Relaxed structures: Sc3Si5 on InGaP2(001)

The contact is strained to fit the semiconductor's face, in one or more orientations, and the learned potential PET-MAD chose the terminations. DFT then relaxed each cell, with the semiconductor's middle held.

A periodic cell with two interfaces (Ga24In24P54Sc30Si41), relaxed in r2SCAN:
173
Lattice="8.0041 0 0 0 12.0061 0 -0.0156 -4.1686 37.4691" pbc="T T T"
P 2.001 0 0
P 6.003 0 0
P 2.001 4.002 0
P 6.003 4.002 0
P 2.001 8.004 0
P 6.003 8.004 0
In 2.001 2.001 1.549
In 6.003 2.001 1.549
In 2.001 6.003 1.549
In 6.003 6.003 1.549
In 2.001 10.005 1.549
In 6.003 10.005 1.549
P 0 2.001 3.098
P 4.002 2.001 3.098
P 0 6.003 3.098
P 4.002 6.003 3.098
P 0 10.005 3.098
P 4.002 10.005 3.098
Ga 0 0 4.406
Ga 4.002 0 4.406
Ga 0 4.002 4.406
Ga 4.002 4.002 4.406
Ga 0 8.004 4.406
Ga 4.002 8.004 4.406
P 2 0.002 5.717
P 6.004 -0.004 5.697
P 2.001 3.976 5.742
P 6.003 4.028 5.703
P 2.001 8.029 5.741
P 6.003 7.989 5.698
In 6.004 2.021 7.215
In 6.003 9.983 7.23
In 2 1.962 7.323
In 2.001 6.002 7.262
In 6.002 6.014 7.279
In 2 10.045 7.318
P 4.05 1.948 8.822
P 7.957 1.945 8.823
P 0.004 6.01 8.834
P 3.998 6.011 8.833
P 4.04 10.068 8.828
P 7.964 10.068 8.829
Ga 4.751 0.01 10.1
Ga 7.251 0.009 10.101
Ga 4.058 3.96 10.062
Ga 7.95 3.959 10.062
Ga 4.015 8.061 10.067
Ga 7.99 8.059 10.067
P 2.002 3.796 11.355
P 2.001 8.247 11.428
P 6.004 4.049 11.545
P 6.003 7.941 11.5
P 4.017 -0.014 12.375
P 7.984 -0.023 12.377
Sc 1.991 5.981 12.64
Si 1.998 0.646 12.822
Si 6.014 6.045 12.906
Sc 0.015 2.728 13.086
Sc 3.982 2.732 13.084
Sc 4.032 8.906 13.176
Sc 7.97 8.917 13.173
Si 1.999 4.157 14.595
Si 6.001 4.003 14.672
Si 1.999 9.983 14.695
Si 5.999 10.099 14.663
Si 2.001 7.639 14.8
Si 6 1.683 14.869
Si 1.998 1.797 14.863
Si 6 7.792 14.907
Sc 0.016 -0.117 15.1
Sc 3.979 -0.117 15.098
Sc 4.114 5.928 15.213
Sc 7.889 5.928 15.215
Sc 4.025 2.889 16.626
Sc 7.975 2.888 16.625
Sc 4.008 8.929 16.662
Sc 7.991 8.93 16.66
Si 1.998 -1.169 16.85
Si 5.999 -1.148 16.835
Si 1.998 4.812 16.829
Si 6 4.81 16.866
Si 1.998 1.118 17.221
Si 6 1.118 17.223
Si 1.997 7.108 17.163
Si 6 7.117 17.236
Si 6.001 3.243 18.637
Si 1.996 3.265 18.625
Sc 0.01 5.689 18.604
Sc 3.987 5.687 18.599
Si 1.997 9.296 18.637
Si 6.001 9.352 18.644
Sc 4.004 -0.304 18.654
Sc 7.995 -0.306 18.653
Si 6 7.128 19.946
Si 6.001 1.097 20.115
Si 1.998 7.122 20.067
Si 1.996 1.11 20.157
Si 1.996 4.833 20.375
Si 6.003 4.829 20.359
Si 1.996 -1.191 20.472
Si 6.001 -1.181 20.495
Sc 4.019 2.912 20.643
Sc 7.98 2.914 20.649
Sc 0.002 8.928 20.618
Sc 3.993 8.933 20.608
Sc 4.066 5.953 21.936
Sc 7.932 5.944 21.981
Sc 0.013 -0.081 22.112
Sc 3.981 -0.083 22.111
Si 5.995 7.851 22.264
Si 5.999 1.72 22.459
Si 1.996 1.756 22.521
Si 2.002 7.667 22.452
Si 2.002 4.098 22.572
Si 5.992 4.066 22.567
Si 1.991 -1.982 22.683
Si 6.006 -1.865 22.744
Si 5.954 6.275 24.052
Sc 4.06 8.72 24.142
Sc 7.933 8.663 24.146
Sc 4.041 2.805 24.211
Sc 7.953 2.856 24.211
Sc 2.137 5.897 24.525
Si 3.994 -0.16 24.827
Si 7.993 -0.119 24.827
P 5.988 3.79 25.791
P 1.989 3.756 25.881
P 5.997 7.885 25.86
P 1.982 7.956 25.912
P 5.994 -0.153 26.118
P 1.99 -0.146 26.132
In 5.986 5.806 27.412
In 1.985 -2.192 27.639
In 5.983 -2.207 27.598
In 1.991 1.905 27.642
In 5.989 1.961 27.552
In 1.975 5.844 27.577
P 4.012 1.857 29.148
P 7.969 1.857 29.143
P 4.019 5.831 29.074
P 7.948 5.83 29.079
P 3.994 -2.187 29.161
P 7.977 -2.19 29.158
Ga 3.992 -0.159 30.442
Ga 7.984 -0.16 30.439
Ga 3.99 3.857 30.439
Ga 7.986 3.853 30.44
Ga 3.99 7.807 30.437
Ga 7.984 7.809 30.439
P 1.985 -0.165 31.747
P 1.986 3.844 31.748
P 1.985 7.826 31.746
P 5.989 -0.165 31.754
P 5.988 3.844 31.755
P 5.987 7.828 31.753
In 1.985 -2.168 33.305
In 5.987 -2.168 33.305
In 1.985 1.834 33.305
In 5.987 1.834 33.305
In 1.985 5.837 33.305
In 5.987 5.837 33.305
P 3.986 -2.168 34.854
P 7.989 -2.168 34.854
P 3.986 1.834 34.854
P 7.989 1.834 34.854
P 3.986 5.837 34.854
P 7.989 5.837 34.854
Ga -0.016 -0.167 36.161
Ga 3.986 -0.167 36.161
Ga -0.016 3.836 36.161
Ga 3.986 3.836 36.161
Ga -0.016 7.838 36.161
Ga 3.986 7.838 36.161
